Relaxed surfaces of Tb5O4F7 (Aem2)

Miller indices refer to the conventional cell with roughly a = 5.5 Å, b = 28.0 Å, c = 5.6 Å. A slab's termination, or an adsorbate's site, needn't be the most stable one. Unless it was free, the lattice is the bulk crystal's, which may come from another functional.

A (010) slab (14 F, 8 O and 10 Tb atoms), relaxed in r2SCAN with the first 16 atoms held:
32
Lattice="5.4379 0 0 0 5.5967 0 0 0 29.2752" pbc="T T F"
Tb 4.326 0.142 11.985
Tb 1.112 2.94 11.985
F 3.224 2.193 12.348
F 2.214 4.991 12.348
O 0.221 1.375 13.261
O 5.216 4.174 13.261
F 3.287 0.546 14.638
Tb 4.308 2.64 14.638
F 2.151 3.345 14.638
Tb 1.13 5.438 14.638
O 0.221 1.375 16.014
O 5.216 4.174 16.014
F 3.224 2.193 16.927
F 2.214 4.991 16.927
Tb 4.326 0.142 17.29
Tb 1.112 2.94 17.29
F 0.019 1.278 7.866
F 5.419 4.076 7.866
Tb 4.395 2.685 9.222
Tb 1.043 5.484 9.222
F 3.045 0.832 9.669
F 2.393 3.63 9.669
O 0.185 1.443 10.531
O 5.253 4.241 10.531
O 0.184 1.442 18.744
O 5.254 4.241 18.744
F 3.046 0.833 19.609
F 2.392 3.632 19.609
Tb 4.395 2.687 20.054
Tb 1.043 5.486 20.054
F 0.027 1.286 21.41
F 5.411 4.084 21.41

A (010) slab (14 F, 8 O and 10 Tb atoms), relaxed in r2SCAN with the first 12 atoms held:
32
Lattice="5.4379 0 0 0 5.5967 0 0 0 27.7338" pbc="T T F"
O 5.216 1.375 11.719
O 0.221 4.174 11.719
F 2.214 2.193 12.632
F 3.224 4.991 12.632
Tb 1.112 0.142 12.995
Tb 4.326 2.94 12.995
O 5.232 1.467 14.536
O 0.206 4.266 14.536
F 2.374 0.813 14.918
F 3.064 3.612 14.918
Tb 1.22 2.665 15.687
Tb 4.218 5.463 15.687
Tb 1.186 0.152 7.852
Tb 4.252 2.951 7.852
F 2.226 2.136 8.006
F 3.212 4.935 8.006
O 5.207 1.378 8.958
O 0.231 4.176 8.958
F 2.14 0.528 10.212
F 3.298 3.326 10.212
Tb 1.134 2.645 10.447
Tb 4.304 5.443 10.447
F 0.342 0.878 16.935
F 5.096 3.676 16.935
F 2.674 2.124 17.363
F 2.764 4.922 17.363
Tb 1.554 0.618 18.995
Tb 3.884 3.416 18.995
O 0.234 2.296 19.436
O 5.204 5.095 19.436
F 3.002 1.772 20.097
F 2.436 4.57 20.097

A (151) slab (56 F, 32 O and 40 Tb atoms), relaxed in r2SCAN with the first 48 atoms held:
128
Lattice="7.8035 0 0 -2.2314 16.9748 0 0 0 28.1223" pbc="T T F"
F 4.24 14.663 11.784
O 0.383 12.879 11.93
O 6.481 2.674 11.98
F 1.08 5.93 12.135
Tb 4.626 3.839 12.324
Tb -1.35 14.246 12.379
Tb 6.906 0.45 12.467
Tb 0.53 3.725 12.487
Tb 2.619 7.583 12.569
F 0.487 8.479 12.632
Tb 0.885 10.842 12.612
Tb 2.232 14.057 12.648
Tb 6.327 7.468 12.732
Tb 2.659 0.246 12.757
Tb 4.442 10.638 12.903
F 2.666 16.556 13.072
F 6.361 5.16 13.231
O 0.971 1.724 13.335
O 2.699 11.942 13.266
F 4.02 2.071 13.504
O 4.474 8.303 13.547
O 0.383 15.133 13.511
F -1.123 10.568 13.635
F 3.087 4.81 13.731
F 5.456 13.075 14.047
F 5.378 15.852 14.075
F 2.013 7.075 14.633
F 1.588 9.864 14.638
F 6.508 1.235 14.695
F 0.564 4.04 14.828
O 2.699 14.196 14.847
O 6.768 7.352 14.902
F 0.451 12.423 14.977
O 4.397 10.639 15.122
O 2.691 0.434 15.172
F 5.094 3.69 15.327
Tb 0.837 1.599 15.516
Tb 2.664 12.006 15.572
Tb 4.544 1.484 15.68
Tb 0.885 15.184 15.659
Tb 6.633 5.343 15.761
F 4.501 6.239 15.824
Tb 4.899 8.602 15.805
Tb 6.246 11.817 15.841
Tb 2.537 5.228 15.925
Tb 4.442 14.98 15.95
Tb 0.652 8.398 16.096
F -1.123 14.316 16.264
F -0.291 3.953 8.065
F 6.058 6.114 8.146
F 1.833 11.345 8.32
O 4.733 1.665 8.477
F 1.337 14.525 8.518
F 0.408 8.307 8.586
F 2.456 0.149 8.689
O 2.444 4.968 8.702
O -1.363 11.808 8.697
O 4.302 15.164 8.681
F 4.424 8.287 8.942
Tb 0.384 5.876 8.983
Tb 2.978 2.683 9.247
Tb 2.491 16.422 9.16
Tb 4.217 6.025 9.356
Tb 6.404 9.81 9.352
Tb 6.417 2.566 9.549
F 4.213 10.751 9.538
Tb 4.729 13.115 9.456
Tb -1.738 16.284 9.505
F 0.849 1.917 9.622
Tb 2.288 9.61 9.581
Tb 0.452 12.782 9.616
O 4.729 3.992 10.121
O -1.272 14.211 10.085
F 2.322 7.3 10.191
O 6.465 0.422 10.278
O 0.428 10.467 10.409
F -0.113 4.402 10.483
F 6.751 6.906 10.543
F 2.675 12.944 10.466
F 3.604 1.342 10.977
F 1.511 15.622 11.009
F 2.461 3.538 11.43
F 5.781 9.298 11.427
F 5.324 12.201 11.522
F 4.349 6.241 11.695
O 2.743 9.603 11.743
O -1.321 16.452 11.661
F 2.598 2.913 16.449
O -1.104 9.691 16.528
O 2.742 16.47 16.548
O 4.403 12.89 16.72
F -2.029 16.827 16.72
O 0.687 6.059 16.77
F 2.93 8.349 16.914
F -0.374 2.91 17.036
F 1.775 10.697 17.231
F 1.485 13.493 17.246
F 5.85 4.856 17.744
F 5.581 7.543 17.745
F 4.856 2.124 17.828
F 0.474 16.022 17.913
O 2.965 5.135 18.126
O -1.163 11.907 18.124
O 0.627 8.333 18.347
O 4.421 15.173 18.358
F 1.464 1.388 18.63
Tb 2.611 16.42 18.741
Tb -1.085 9.676 18.832
F 4.495 10.265 18.792
Tb 4.862 13.004 18.833
Tb -1.525 16.19 18.874
Tb 3.038 3.028 18.968
Tb 1.181 6.292 18.961
Tb 6.588 3.248 19.124
Tb 2.345 9.57 19.117
Tb 0.59 12.812 19.184
F 6.692 0.842 19.447
Tb 4.701 6.261 19.354
F 2.884 12.155 19.544
F 1.009 3.815 19.663
O -1.151 14.201 19.664
F 7 5.528 19.837
O 2.858 7.428 19.795
F 1.866 14.711 19.844
F 3.784 1.043 19.906
O 0.598 10.679 19.877
O 4.74 3.956 19.965
F 5.816 8.078 20.217

A (131) slab (42 F, 24 O and 30 Tb atoms), relaxed in r2SCAN with the first 37 atoms held:
96
Lattice="7.8035 0 0 1.7825 15.0765 0 0 0 27.354" pbc="T T F"
O 2.978 4.469 11.488
Tb 2.457 9.031 11.461
F 4.578 1.216 12.117
Tb 1.109 5.881 12.106
O 8.411 10.265 12.076
Tb 4.666 5.743 12.434
O 2.923 7.094 12.512
F 5.602 11.088 12.475
F 0.712 3.576 12.626
F 4.501 13.523 12.582
F 1.305 0.979 12.68
Tb 2.844 2.687 12.754
Tb 6.551 2.609 12.938
F 5.68 8.367 13.036
F 6.905 5.83 13.163
O 8.488 12.841 13.218
Tb 6.633 14.053 13.307
Tb 2.537 13.975 13.491
O 4.698 3.597 13.558
O 2.923 9.632 13.58
F 6.585 0.459 13.914
F 8.479 7.927 14.082
Tb 8.913 10.77 14.165
F 1.812 5.354 14.293
F 3.312 0.222 14.477
Tb 4.666 10.632 14.492
O 4.621 6.214 14.602
O 2.978 12.199 14.743
Tb 2.888 7.645 14.752
F 6.027 12.574 14.835
F 2.238 2.627 14.879
F 6.905 10.05 14.94
O 6.992 2.955 15.083
Tb 6.471 7.517 15.055
Tb 5.123 4.368 15.701
O 4.621 8.752 15.671
F 2.571 14.779 15.712
F 1.923 5.278 7.695
O 6.62 5.868 8.005
F 2.811 7.664 8.623
Tb 5.05 7.296 8.688
F 0.653 2.539 8.773
Tb 8.416 7.043 8.758
F 4.985 2.431 8.885
O 6.765 8.466 8.857
F 8.552 14.924 8.939
Tb 6.624 4.106 9.13
F 4.402 5.063 9.097
Tb 2.466 4.042 9.402
F 1.629 10.354 9.631
O 4.595 14.489 9.558
Tb 4.764 0.421 9.949
Tb 0.927 0.512 9.896
O 0.641 5.054 10.002
O 6.629 11.206 10.05
F 4.456 9.009 10.342
F 2.646 1.957 10.426
Tb 5.013 12.406 10.631
F 5.708 6.752 10.709
F 6.922 1.507 10.906
O 8.526 7.711 10.868
Tb 8.499 12.013 10.869
Tb 6.714 9.172 11.037
O 6.823 13.725 11.135
F 5.982 4.057 11.218
F 2.121 13.95 11.154
F 3.063 11.542 11.309
F 1.763 9.614 16.025
F 8.44 12.154 16.121
O 6.868 5.623 16.208
F 4.534 2.15 16.339
Tb 0.841 4.171 16.267
Tb 2.703 0.99 16.463
F 6.903 14.744 16.532
F 1.85 6.937 16.563
Tb 6.843 1.332 16.695
F 3.09 4.565 16.703
O 4.631 11.401 16.785
Tb 2.74 12.67 16.927
O 1.036 2.037 17.135
O 6.968 8.215 17.116
Tb 6.455 12.529 17.123
F 4.534 14.04 17.526
F 6.353 3.232 17.644
Tb 5.202 9.398 17.776
F 9.217 14.33 17.839
Tb 8.657 9.369 18.076
O 0.895 4.983 18.298
F 4.758 5.74 18.32
F 3.158 8.558 18.272
O 6.927 10.798 18.262
Tb 6.971 6.383 18.402
F 2.14 11.241 18.428
Tb 2.535 6.288 18.529
O 0.898 7.549 19.231
F 5.657 7.993 19.455
